Relaxed structures from a DFT study of Sn on In's site next to a vacancy of Ga in InGaZnO4 (P2/m)

They can include metastable forms and reference structures, such as a clean host or a free molecule. Learned potentials proposed many of the starting structures, and made any amorphous part.

A periodic cell (Ga23In23O96SnZn24, charge -1, net moment 1 μB), relaxed in HSE06:
167
Lattice="-9.4983 3.2922 -8.6329 -2.0037 -9.8765 8.6329 -7.7547 6.5843 8.6329" pbc="T T T"
O -11.385 4.941 -5.423
O -8.597 3.297 -5.322
In -10.508 0.002 -4.327
In -7.618 1.652 -4.323
In -10.492 3.295 -4.305
O -6.646 0.006 -3.311
O -12.409 3.309 -3.331
O -9.572 -1.632 -3.192
O -9.559 1.643 -3.197
Zn -12.462 0.078 -1.354
Zn -12.459 6.611 -1.406
Ga -9.572 -1.637 -1.255
Zn -6.685 0.023 -1.319
Zn -12.452 3.319 -1.334
Zn -6.661 3.306 -1.323
Ga -15.286 8.238 -1.335
Ga -9.562 1.649 -1.245
Ga -3.831 1.627 -1.242
Ga -9.552 4.939 -1.225
O -10.486 0.005 -1.052
O -10.473 3.291 -1.062
O -10.466 -3.291 -1.045
O -4.712 -0.049 -1.028
O -13.484 1.682 -0.977
O -7.729 -1.634 -0.942
O -7.735 1.641 -0.925
O -13.449 4.972 -0.933
O -9.547 -4.932 0.922
O -3.773 -1.667 0.933
O -9.563 1.643 0.935
O -9.568 4.942 0.911
O -15.287 4.96 0.929
O -12.525 -3.286 1.041
O -6.79 -3.29 0.984
O -9.54 -1.641 0.951
O -12.537 0.014 1.041
O -1.012 -0.015 1.035
O -12.528 3.311 1.038
O -15.288 8.235 0.959
O -6.801 -0.009 1.06
O -3.737 1.573 1.052
O -6.856 3.3 1.105
O -12.546 6.6 1.071
Ga -7.704 -4.931 1.206
Ga -7.696 -1.652 1.216
Ga -1.935 -1.651 1.239
Ga -7.712 1.652 1.237
Ga -13.449 4.954 1.241
Zn -10.545 -6.591 1.318
Zn -10.557 -3.29 1.343
Zn -4.812 -3.296 1.275
Ga -13.447 -1.639 1.33
Zn -10.568 0.003 1.343
Zn -4.808 -0.015 1.319
Ga -13.428 1.67 1.291
Zn -10.561 3.295 1.337
Zn -16.299 6.598 1.322
O -7.695 -4.841 3.163
O -7.642 -1.737 3.202
O -1.948 -1.644 3.187
O -7.719 1.608 3.197
O -13.397 1.652 3.226
O -13.452 4.94 3.196
O -7.743 4.934 3.216
O -13.442 8.254 3.204
O -10.575 -3.292 3.337
O -4.923 -3.235 3.266
O -13.288 -1.64 3.25
O -10.582 -0.005 3.331
O -4.87 -0.027 3.32
O -4.899 3.231 3.251
O -16.371 3.33 3.328
O -10.598 3.29 3.324
O -16.358 6.59 3.317
O -10.6 6.57 3.315
In -15.372 -1.64 4.031
In -3.874 1.661 4.248
In -9.624 -4.943 4.318
In -3.915 -4.939 4.299
Sn -6.736 -3.311 4.305
In -9.62 -1.649 4.334
In -3.874 -1.633 4.303
In -6.747 0.006 4.328
In -15.385 1.649 4.274
In -9.616 1.643 4.324
In -12.496 3.299 4.33
In -6.745 3.288 4.281
In -15.38 4.947 4.326
In -9.624 4.934 4.34
In -12.502 6.592 4.306
In -6.734 -6.57 4.356
In -12.482 -3.294 4.375
In -12.479 0.005 4.379
O -5.844 -4.854 5.234
O -8.655 -6.57 5.3
O -2.923 -6.566 5.33
O -14.434 -3.256 5.25
O -8.557 -3.295 5.292
O -2.931 -3.287 5.294
O -14.432 -0.024 5.257
O -8.637 -0.025 5.327
O -14.407 3.289 5.319
O -8.639 3.275 5.328
O -5.797 -8.242 5.438
O -5.86 -1.727 5.4
O -5.794 1.641 5.43
O -17.319 1.664 5.435
O -11.552 4.935 5.446
O -11.535 -4.94 5.455
O -11.508 -1.65 5.48
O -11.532 1.65 5.464
Zn -14.466 -0.014 7.231
Zn -2.953 -6.654 7.3
Zn -8.649 -3.316 7.327
Zn -8.673 -0.032 7.33
Zn -14.456 3.295 7.3
Zn -8.678 3.274 7.311
Zn -8.689 6.572 7.314
Ga -11.555 -1.654 7.421
Ga -5.839 -1.646 7.409
Ga -17.31 1.646 7.364
Ga -11.549 1.631 7.403
Ga -5.79 1.667 7.37
Ga -11.547 4.921 7.391
O -12.492 -3.295 7.563
O -18.202 -0.008 7.574
O -12.489 -0.003 7.572
O -6.696 0.038 7.567
O -12.465 3.278 7.591
O -6.696 3.315 7.572
O -3.978 -8.258 7.712
O -9.718 -4.933 7.684
O -9.718 -1.656 7.718
O -15.47 -1.64 7.707
O -15.468 1.633 7.687
O -9.703 1.629 7.713
O -9.704 4.919 7.698
O -6.845 -6.815 7.757
O -3.772 -4.931 7.811
O -6.838 -3.081 7.783
O -11.561 -1.65 9.547
O -11.547 1.634 9.558
O -5.733 -1.566 9.665
O -14.558 0.012 9.69
O -8.788 -0.006 9.686
O -8.784 3.283 9.678
Zn -6.788 -6.574 9.762
O -8.854 -3.309 9.754
Zn -6.786 -3.3 9.783
Ga -3.929 -8.244 9.898
Ga -9.73 -4.941 9.899
Ga -9.707 -1.659 9.874
Ga -15.46 -1.636 9.879
Ga -9.699 1.636 9.872
Zn -12.581 -3.292 9.961
Zn -12.584 -0.01 9.95
Zn -6.804 0.019 9.97
O -5.753 -4.939 10.058
O -9.731 -1.617 11.83
O -9.734 1.658 11.821
O -6.899 -3.213 11.893
O -12.599 -0.031 11.925
In -8.756 -3.285 12.911
In -11.634 -1.652 12.952
In -8.774 0.008 12.951
O -7.791 -4.932 14.01
O -10.649 -3.285 13.961

A periodic cell (Ga23In23O96SnZn24, charge -2), relaxed in HSE06:
167
Lattice="-9.4983 3.2922 -8.6329 -2.0037 -9.8765 8.6329 -7.7547 6.5843 8.6329" pbc="T T T"
O -11.457 4.929 -5.455
O -8.579 3.24 -5.21
In -10.529 0 -4.308
In -10.527 3.29 -4.306
In -7.676 1.643 -3.891
O -12.445 3.301 -3.32
O -9.595 -1.698 -3.247
O -6.598 -0.099 -3.244
O -9.758 1.644 -3.175
O -7.759 1.639 -1.487
Ga -9.58 -1.698 -1.301
Zn -12.43 -0.01 -1.338
Zn -12.436 3.306 -1.327
Ga -9.586 4.985 -1.296
Zn -12.461 6.593 -1.331
Ga -9.585 1.643 -1.15
Ga -3.774 1.64 -1.247
Ga -15.299 8.219 -1.247
O -7.775 -1.74 -1.053
O -10.49 -0.099 -1.134
Zn -6.733 -0.001 -1.13
O -4.647 0.002 -1.126
Zn -6.737 3.276 -1.116
O -10.494 3.387 -1.126
O -10.477 -3.344 -1.038
O -13.451 1.646 -0.929
O -13.467 4.947 -0.905
O -9.76 1.645 0.714
O -9.556 -4.989 0.949
O -3.771 -1.663 0.899
O -6.648 -0.256 0.854
O -3.778 1.634 0.927
O -6.651 3.534 0.872
O -15.281 8.224 0.935
O -6.811 -3.347 1.034
O -9.533 -1.676 0.961
O -15.304 4.966 0.954
O -9.546 4.969 0.971
O -12.534 -3.298 1.061
O -12.525 -0.015 1.064
O -1.006 -0.009 1.064
O -12.542 3.307 1.069
O -12.562 6.606 1.066
Ga -7.688 -1.662 1.245
Ga -13.437 -1.647 1.228
Ga -1.945 -1.644 1.248
Ga -13.414 1.64 1.226
Ga -7.718 -4.967 1.268
Zn -10.548 -3.312 1.31
Zn -4.84 -3.265 1.31
Zn -10.492 0.014 1.28
Zn -4.838 0.003 1.315
Zn -10.502 3.273 1.278
Ga -13.453 4.942 1.255
Zn -10.545 -6.623 1.452
Zn -16.289 6.607 1.452
O -7.709 -4.937 3.205
O -13.444 -1.641 3.187
O -7.711 -1.635 3.213
O -1.99 -1.646 3.174
O -13.42 1.634 3.191
O -13.441 4.928 3.197
O -7.718 4.934 3.213
O -10.592 -3.29 3.306
O -4.879 -3.278 3.295
O -4.869 0.007 3.309
O -10.549 0.084 3.325
O -10.551 3.197 3.319
O -16.342 3.286 3.302
O -4.852 3.285 3.316
O -10.618 6.577 3.312
O -13.465 8.233 3.283
O -7.799 1.645 3.399
O -16.334 6.625 3.421
In -3.898 -4.933 4.309
In -12.512 -3.292 4.273
In -6.762 -3.286 4.319
In -15.388 -1.657 4.318
In -9.628 -1.649 4.301
In -3.9 -1.637 4.304
In -12.496 -0.002 4.292
In -6.77 0.023 4.291
In -15.378 1.634 4.294
Sn -9.593 1.647 4.323
In -3.888 1.646 4.307
In -12.494 3.291 4.29
In -6.769 3.269 4.286
In -9.63 4.942 4.301
In -6.769 -6.58 4.373
In -9.63 -4.943 4.364
In -15.376 4.933 4.363
In -12.513 6.584 4.362
O -2.906 -6.585 5.305
O -14.399 -3.294 5.309
O -8.651 -3.255 5.324
O -2.953 -3.293 5.3
O -14.39 -0.003 5.302
O -14.377 3.239 5.301
O -5.762 -8.229 5.431
O -8.608 -6.491 5.403
O -11.593 -4.891 5.395
O -5.795 -4.906 5.443
O -11.554 -1.627 5.415
O -5.831 -1.622 5.449
O -8.737 0.039 5.361
O -17.307 1.633 5.422
O -11.435 1.639 5.423
O -8.738 3.256 5.354
O -11.524 4.895 5.416
O -5.789 1.643 5.463
Zn -2.945 -6.591 7.292
Zn -8.701 -3.282 7.316
Zn -14.46 -0.019 7.301
Zn -14.459 3.264 7.301
Zn -8.676 6.578 7.311
Ga -5.801 -4.95 7.401
Ga -11.565 -1.624 7.369
Ga -5.798 -1.647 7.392
Zn -8.692 0.008 7.35
Ga -17.311 1.612 7.378
Ga -11.542 1.656 7.407
Ga -5.805 1.657 7.394
Zn -8.679 3.301 7.35
Ga -11.544 4.941 7.387
O -6.654 -6.601 7.531
O -9.786 -4.854 7.615
O -6.713 -3.289 7.598
O -12.494 -3.245 7.59
O -15.473 -1.65 7.641
O -18.212 -0.024 7.555
O -12.471 0.024 7.554
O -6.714 0.004 7.616
O -12.463 3.284 7.55
O -6.716 3.294 7.573
O -3.929 -8.241 7.715
O -3.95 -4.945 7.694
O -9.732 -1.621 7.702
O -15.478 1.61 7.692
O -9.707 1.659 7.743
O -9.695 4.939 7.702
O -5.769 -4.937 9.557
O -5.773 -1.652 9.573
O -11.563 -1.617 9.567
O -11.56 1.657 9.554
O -8.804 -3.246 9.68
O -14.564 -0.03 9.688
O -8.793 0.01 9.687
O -8.763 3.298 9.698
Ga -3.947 -8.241 9.866
Zn -6.837 -6.601 9.948
Ga -9.698 -4.928 9.869
Zn -6.82 -3.313 9.934
Ga -9.72 -1.63 9.872
Ga -9.708 1.662 9.878
Zn -12.575 -3.281 9.951
Ga -15.475 -1.652 10.011
Zn -12.587 0.016 9.972
Zn -6.795 0 9.952
O -9.72 -1.648 11.821
O -9.729 1.649 11.808
O -6.858 -3.304 11.935
O -12.628 0.013 11.949
In -8.761 -3.304 12.947
In -11.642 -1.645 12.94
In -8.765 -0.012 12.914
O -10.661 -3.293 13.95
O -7.83 -4.961 14.054

A periodic cell (Ga23In23O96SnZn24, charge -1, net moment 1 μB), relaxed in DD-r2SCAN (24.7% exact exchange):
167
Lattice="-9.4467 3.2725 -8.5453 -1.9887 -9.8174 8.5453 -7.7065 6.545 8.5453" pbc="T T T"
O -11.322 4.91 -5.369
O -8.551 3.274 -5.268
In -10.45 -0.001 -4.277
In -7.578 1.639 -4.274
In -10.435 3.272 -4.258
O -6.61 0.003 -3.27
O -12.34 3.287 -3.289
O -9.519 -1.627 -3.152
O -9.507 1.629 -3.156
Zn -12.389 6.572 -1.382
Zn -6.646 0.02 -1.293
Zn -12.392 0.078 -1.325
Zn -12.38 3.299 -1.309
Zn -6.627 3.286 -1.295
Ga -15.199 8.186 -1.309
Ga -9.519 -1.631 -1.231
Ga -9.51 1.635 -1.221
Ga -3.81 1.614 -1.215
Ga -9.504 4.906 -1.203
O -10.408 -3.274 -1.025
O -4.687 -0.051 -1.006
O -10.428 0 -1.033
O -13.409 1.674 -0.958
O -10.415 3.267 -1.043
O -7.686 -1.628 -0.93
O -7.693 1.628 -0.912
O -13.374 4.941 -0.92
O -9.489 -4.905 0.92
O -3.752 -1.662 0.932
O -9.484 -1.635 0.947
O -9.508 1.629 0.93
O -15.198 4.927 0.922
O -9.515 4.91 0.908
O -12.456 -3.267 1.021
O -6.752 -3.273 0.978
O -12.468 0.008 1.018
O -1.008 -0.019 1.026
O -3.717 1.562 1.043
O -12.458 3.289 1.029
O -15.199 8.183 0.952
O -6.764 -0.012 1.051
O -6.819 3.277 1.092
O -12.475 6.558 1.062
Ga -7.658 -4.904 1.199
Ga -7.65 -1.646 1.208
Ga -1.924 -1.645 1.226
Ga -7.667 1.638 1.224
Ga -13.37 4.922 1.226
Zn -10.486 -6.554 1.3
Zn -10.501 -3.274 1.324
Zn -4.788 -3.28 1.264
Ga -13.37 -1.633 1.313
Zn -10.512 -0.001 1.324
Zn -4.784 -0.019 1.301
Ga -13.35 1.655 1.268
Zn -10.503 3.272 1.319
Zn -16.208 6.556 1.304
O -7.645 -4.815 3.14
O -4.898 -3.221 3.24
O -7.596 -1.731 3.175
O -13.203 -1.634 3.216
O -1.937 -1.638 3.157
O -13.318 1.636 3.19
O -7.676 1.595 3.166
O -4.876 3.204 3.216
O -13.374 4.907 3.164
O -7.699 4.9 3.184
O -13.363 8.204 3.175
O -10.514 -3.277 3.303
O -10.522 -0.007 3.297
O -4.843 -0.031 3.286
O -16.276 3.309 3.293
O -10.537 3.267 3.291
O -16.263 6.548 3.283
O -10.538 6.528 3.282
In -15.283 -1.634 3.981
In -15.295 1.637 4.231
In -3.851 1.647 4.206
In -6.708 3.266 4.245
In -6.694 -6.534 4.331
In -9.568 -4.916 4.279
In -3.892 -4.913 4.265
In -12.41 -3.277 4.336
Sn -6.696 -3.294 4.278
In -9.565 -1.642 4.292
In -3.852 -1.627 4.264
In -12.408 0.002 4.34
In -6.708 0.003 4.288
In -9.561 1.629 4.285
In -12.425 3.275 4.287
In -15.291 4.914 4.287
In -9.569 4.902 4.301
In -12.429 6.549 4.266
O -5.807 -4.827 5.2
O -8.51 -3.277 5.247
O -14.353 -3.236 5.2
O -14.351 -0.03 5.207
O -8.608 -6.534 5.257
O -2.904 -6.532 5.285
O -2.912 -3.268 5.25
O -8.587 -0.028 5.281
O -14.323 3.265 5.271
O -8.59 3.252 5.283
O -5.762 -8.2 5.393
O -11.47 -4.915 5.407
O -5.825 -1.717 5.356
O -11.441 -1.643 5.432
O -11.466 1.639 5.415
O -5.76 1.628 5.383
O -17.219 1.651 5.387
O -11.487 4.902 5.398
Zn -2.934 -6.621 7.24
Zn -14.38 -0.016 7.168
Zn -14.369 3.272 7.237
Zn -8.6 -3.303 7.264
Ga -5.804 -1.64 7.345
Zn -8.621 -0.037 7.267
Ga -17.209 1.635 7.3
Ga -11.484 1.619 7.338
Ga -5.757 1.654 7.308
Zn -8.625 3.25 7.252
Ga -11.481 4.888 7.326
Zn -8.634 6.526 7.253
Ga -11.489 -1.646 7.355
O -12.421 -3.277 7.493
O -18.093 -0.01 7.506
O -12.416 -0.006 7.5
O -6.656 0.034 7.5
O -12.392 3.256 7.521
O -6.656 3.293 7.503
O -3.953 -8.217 7.64
O -9.667 -4.906 7.613
O -9.662 -1.651 7.643
O -15.379 -1.631 7.636
O -15.378 1.622 7.611
O -9.649 1.614 7.638
O -9.649 4.885 7.625
O -6.799 -6.769 7.677
O -3.774 -4.905 7.719
O -6.794 -3.073 7.703
O -11.492 -1.641 9.456
O -11.478 1.62 9.468
O -5.699 -1.562 9.569
O -14.471 0.011 9.592
O -8.737 -0.01 9.588
O -8.731 3.259 9.58
Zn -6.751 -6.536 9.67
O -8.802 -3.292 9.654
Zn -6.749 -3.285 9.69
Ga -3.902 -8.196 9.793
Ga -9.671 -4.915 9.796
Ga -9.648 -1.652 9.773
Ga -15.365 -1.628 9.779
Zn -12.512 -0.012 9.85
Ga -9.64 1.623 9.772
Zn -12.508 -3.274 9.856
Zn -6.765 0.016 9.862
O -5.717 -4.912 9.972
O -9.673 -1.61 11.711
O -9.674 1.645 11.704
O -6.86 -3.193 11.77
O -12.526 -0.032 11.81
In -8.703 -3.269 12.785
In -11.564 -1.645 12.827
In -8.719 0.004 12.823
O -10.583 -3.269 13.828
O -7.739 -4.906 13.874

A periodic cell (Ga23In23O96SnZn24, charge -2), relaxed in DD-r2SCAN (24.7% exact exchange):
167
Lattice="-9.4467 3.2725 -8.5453 -1.9887 -9.8174 8.5453 -7.7065 6.545 8.5453" pbc="T T T"
O -11.387 4.902 -5.406
O -8.525 3.221 -5.164
In -10.465 0.002 -4.268
In -10.464 3.273 -4.264
In -7.627 1.636 -3.858
O -12.37 3.284 -3.286
O -9.536 -1.685 -3.213
O -6.554 -0.099 -3.212
O -9.702 1.637 -3.144
O -7.711 1.632 -1.48
Ga -9.522 -1.684 -1.28
Zn -12.354 -0.006 -1.322
Zn -12.36 3.287 -1.31
Ga -9.528 4.956 -1.275
Zn -12.384 6.554 -1.312
Ga -3.749 1.633 -1.237
Ga -15.21 8.171 -1.234
O -10.426 -0.093 -1.122
Zn -6.686 0.005 -1.126
O -4.615 0.005 -1.116
Ga -9.525 1.635 -1.143
Zn -6.689 3.256 -1.112
O -10.43 3.366 -1.113
O -10.414 -3.322 -1.031
O -7.725 -1.725 -1.043
O -13.373 1.638 -0.926
O -13.389 4.918 -0.903
O -9.689 1.637 0.711
O -6.606 -0.245 0.847
O -9.496 -4.958 0.933
O -9.476 -1.666 0.939
O -3.744 -1.649 0.884
O -3.746 1.627 0.911
O -6.609 3.51 0.865
O -15.211 4.937 0.94
O -9.488 4.944 0.949
O -15.191 8.177 0.916
O -12.458 -3.275 1.04
O -6.767 -3.322 1.012
O -12.448 -0.012 1.044
O -0.995 -0.007 1.042
O -12.465 3.289 1.047
O -12.487 6.568 1.044
Ga -7.668 -4.933 1.24
Ga -13.354 -1.635 1.205
Ga -7.641 -1.648 1.215
Ga -1.927 -1.632 1.223
Ga -13.331 1.633 1.203
Ga -13.371 4.914 1.23
Zn -10.486 -3.293 1.284
Zn -4.809 -3.24 1.282
Zn -10.43 0.014 1.255
Zn -4.802 0.009 1.287
Zn -10.439 3.258 1.253
Zn -10.481 -6.582 1.424
Zn -16.193 6.569 1.423
O -13.361 -1.629 3.147
O -1.971 -1.633 3.133
O -7.659 -4.904 3.161
O -7.665 -1.626 3.168
O -13.337 1.627 3.15
O -13.359 4.9 3.156
O -7.67 4.911 3.169
O -13.388 8.186 3.238
O -10.526 -3.269 3.264
O -4.844 -3.256 3.251
O -4.83 0.009 3.265
O -10.485 0.084 3.281
O -7.75 1.638 3.345
O -10.487 3.182 3.275
O -16.242 3.271 3.261
O -4.814 3.268 3.273
O -10.553 6.541 3.266
O -16.232 6.591 3.379
In -12.433 -3.27 4.227
In -12.419 0 4.244
In -6.726 0.025 4.228
In -15.284 1.627 4.245
In -12.417 3.274 4.242
In -6.724 3.252 4.224
In -9.569 4.915 4.249
In -6.723 -6.538 4.32
In -9.569 -4.91 4.317
In -3.87 -4.901 4.258
In -6.718 -3.264 4.267
In -15.293 -1.644 4.27
In -9.566 -1.637 4.251
In -3.871 -1.624 4.255
Sn -9.532 1.64 4.263
In -3.86 1.638 4.259
In -15.282 4.905 4.316
In -12.434 6.547 4.309
O -2.884 -6.543 5.248
O -2.931 -3.271 5.245
O -14.301 -0.001 5.248
O -14.288 3.221 5.247
O -8.549 -6.447 5.347
O -11.52 -4.859 5.342
O -14.309 -3.272 5.256
O -8.595 -3.232 5.269
O -8.679 0.045 5.297
O -8.68 3.236 5.291
O -5.723 -8.177 5.37
O -5.756 -4.873 5.383
O -11.481 -1.615 5.358
O -5.793 -1.609 5.387
O -17.201 1.626 5.365
O -11.361 1.632 5.362
O -5.754 1.636 5.4
O -11.451 4.868 5.358
Zn -2.92 -6.547 7.22
Zn -8.641 -3.26 7.245
Zn -14.367 -0.017 7.232
Zn -14.365 3.248 7.232
Zn -8.618 6.541 7.238
Ga -5.763 -4.917 7.323
Ga -11.492 -1.612 7.295
Ga -5.76 -1.634 7.314
Zn -8.632 0.011 7.271
Ga -17.207 1.605 7.304
Ga -11.468 1.65 7.327
Ga -5.768 1.649 7.315
Zn -8.619 3.283 7.271
Ga -11.472 4.914 7.31
O -6.608 -6.559 7.453
O -9.72 -4.824 7.535
O -6.666 -3.267 7.518
O -12.414 -3.223 7.512
O -18.101 -0.022 7.475
O -12.39 0.028 7.476
O -6.668 0.005 7.535
O -12.383 3.267 7.47
O -6.671 3.275 7.495
O -3.9 -8.189 7.627
O -3.922 -4.912 7.61
O -15.379 -1.638 7.563
O -9.668 -1.608 7.615
O -15.384 1.603 7.61
O -9.632 4.91 7.616
O -9.643 1.651 7.656
O -5.727 -4.906 9.456
O -11.486 -1.603 9.462
O -5.731 -1.641 9.474
O -11.483 1.651 9.453
O -8.746 -3.226 9.57
O -14.472 -0.027 9.579
O -8.734 0.012 9.581
O -8.705 3.28 9.592
Ga -3.911 -8.189 9.756
Zn -6.786 -6.563 9.834
Ga -9.634 -4.898 9.754
Zn -12.499 -3.255 9.833
Zn -6.775 -3.292 9.822
Ga -9.653 -1.618 9.76
Zn -6.75 0.001 9.838
Ga -9.642 1.654 9.766
Ga -15.378 -1.64 9.89
Zn -12.507 0.021 9.853
O -9.654 -1.636 11.692
O -9.662 1.642 11.681
O -6.81 -3.282 11.806
O -12.546 0.015 11.815
In -8.701 -3.282 12.811
In -11.565 -1.633 12.8
In -8.705 -0.009 12.779
O -10.592 -3.271 13.805
O -7.777 -4.931 13.908

A periodic cell (Ga23In23O96SnZn24, charge -2), relaxed in r2SCAN:
167
Lattice="-9.5138 3.2959 -8.5977 -2.0024 -9.8877 8.5977 -7.7605 6.5918 8.5977" pbc="T T T"
O -11.469 4.938 -5.441
O -8.585 3.243 -5.202
In -10.538 0.002 -4.295
In -10.537 3.297 -4.292
In -7.678 1.648 -3.886
O -12.457 3.307 -3.3
O -9.601 -1.696 -3.227
O -6.599 -0.103 -3.221
O -9.771 1.649 -3.159
O -7.761 1.644 -1.49
Ga -9.591 -1.696 -1.281
Zn -12.44 -0.006 -1.326
Zn -12.446 3.311 -1.315
Ga -9.596 4.993 -1.276
Zn -12.473 6.602 -1.316
Ga -3.776 1.645 -1.241
Ga -15.319 8.23 -1.237
O -10.502 -0.093 -1.122
Zn -6.734 0.008 -1.134
O -4.654 0.006 -1.119
Ga -9.591 1.647 -1.149
Zn -6.737 3.278 -1.12
O -10.507 3.39 -1.112
O -10.493 -3.346 -1.03
O -7.777 -1.736 -1.038
O -13.463 1.649 -0.93
O -13.48 4.953 -0.906
O -9.742 1.648 0.721
O -9.567 -4.993 0.935
O -9.547 -1.676 0.943
O -3.775 -1.66 0.888
O -6.659 -0.23 0.85
O -3.778 1.638 0.915
O -6.661 3.519 0.867
O -15.321 4.973 0.941
O -15.304 8.235 0.92
O -12.541 -3.298 1.042
O -6.808 -3.344 1.012
O -12.529 -0.012 1.045
O -0.998 -0.006 1.045
O -12.546 3.311 1.049
O -9.558 4.977 0.953
O -12.57 6.613 1.047
Ga -7.72 -4.968 1.242
Ga -7.692 -1.656 1.212
Ga -13.448 -1.646 1.209
Ga -1.94 -1.643 1.227
Ga -13.424 1.644 1.208
Ga -13.464 4.948 1.234
Zn -10.56 -3.315 1.289
Zn -4.841 -3.264 1.287
Zn -10.502 0.017 1.258
Zn -4.84 0.009 1.291
Zn -10.51 3.277 1.255
Zn -10.556 -6.628 1.431
Zn -16.307 6.616 1.429
O -1.984 -1.645 3.15
O -7.715 -4.939 3.177
O -13.456 -1.64 3.164
O -7.717 -1.637 3.181
O -13.434 1.639 3.167
O -13.455 4.935 3.173
O -7.722 4.945 3.183
O -10.601 -3.293 3.277
O -4.877 -3.28 3.264
O -4.865 0.01 3.277
O -10.56 0.083 3.292
O -7.802 1.65 3.349
O -10.561 3.207 3.285
O -16.356 3.293 3.274
O -4.849 3.291 3.285
O -10.627 6.589 3.278
O -13.491 8.245 3.255
O -16.345 6.639 3.394
In -6.771 -6.585 4.342
In -9.636 -4.944 4.342
In -3.896 -4.936 4.285
In -12.521 -3.293 4.255
In -6.765 -3.286 4.292
In -15.401 -1.656 4.294
In -9.633 -1.649 4.274
In -3.899 -1.636 4.282
In -12.507 0 4.272
In -6.773 0.026 4.254
In -15.392 1.638 4.273
Sn -9.596 1.652 4.288
In -3.887 1.65 4.286
In -12.504 3.296 4.269
In -6.772 3.275 4.253
In -15.39 4.939 4.34
In -9.635 4.951 4.272
In -12.523 6.594 4.333
O -2.904 -6.589 5.288
O -14.412 -3.295 5.296
O -8.656 -3.255 5.307
O -2.95 -3.294 5.284
O -14.403 -0.002 5.29
O -8.737 0.042 5.336
O -14.39 3.245 5.288
O -8.738 3.263 5.33
O -5.765 -8.236 5.405
O -8.608 -6.49 5.389
O -11.6 -4.895 5.38
O -5.796 -4.909 5.419
O -11.561 -1.628 5.395
O -5.833 -1.62 5.423
O -17.322 1.637 5.402
O -11.444 1.644 5.398
O -5.794 1.647 5.436
O -11.531 4.905 5.393
Zn -2.942 -6.594 7.268
Zn -8.702 -3.284 7.291
Ga -11.574 -1.623 7.345
Zn -14.469 -0.018 7.28
Zn -8.693 0.011 7.318
Zn -14.467 3.271 7.28
Zn -8.68 3.307 7.319
Zn -8.679 6.588 7.285
Ga -5.804 -4.954 7.37
Ga -5.8 -1.647 7.363
Ga -17.33 1.615 7.354
Ga -11.551 1.662 7.376
Ga -5.809 1.661 7.365
Ga -11.553 4.951 7.357
O -6.66 -6.607 7.503
O -18.234 -0.022 7.526
O -12.484 0.028 7.527
O -12.476 3.292 7.52
O -6.723 3.299 7.545
O -9.785 -4.859 7.589
O -6.718 -3.291 7.568
O -12.508 -3.245 7.565
O -15.485 -1.65 7.625
O -6.72 0.005 7.587
O -3.925 -8.248 7.677
O -3.947 -4.947 7.659
O -9.733 -1.62 7.664
O -15.49 1.615 7.66
O -9.708 1.663 7.703
O -9.697 4.946 7.667
O -5.772 -4.943 9.512
O -5.774 -1.653 9.527
O -11.569 -1.615 9.517
O -11.566 1.663 9.508
O -8.8 -3.251 9.624
O -14.567 -0.027 9.634
O -8.789 0.012 9.634
O -8.76 3.304 9.645
Ga -3.94 -8.247 9.813
Ga -9.699 -4.936 9.806
Ga -9.718 -1.631 9.815
Ga -9.707 1.666 9.823
Zn -6.838 -6.61 9.89
Zn -12.585 -3.279 9.89
Zn -6.821 -3.315 9.879
Ga -15.487 -1.652 9.941
Zn -12.594 0.021 9.91
Zn -6.796 0.001 9.895
O -9.721 -1.648 11.76
O -9.73 1.653 11.751
O -6.857 -3.305 11.871
O -12.634 0.015 11.881
In -8.762 -3.306 12.889
In -11.646 -1.644 12.879
In -8.765 -0.01 12.859
O -10.666 -3.295 13.895
O -7.828 -4.966 13.998
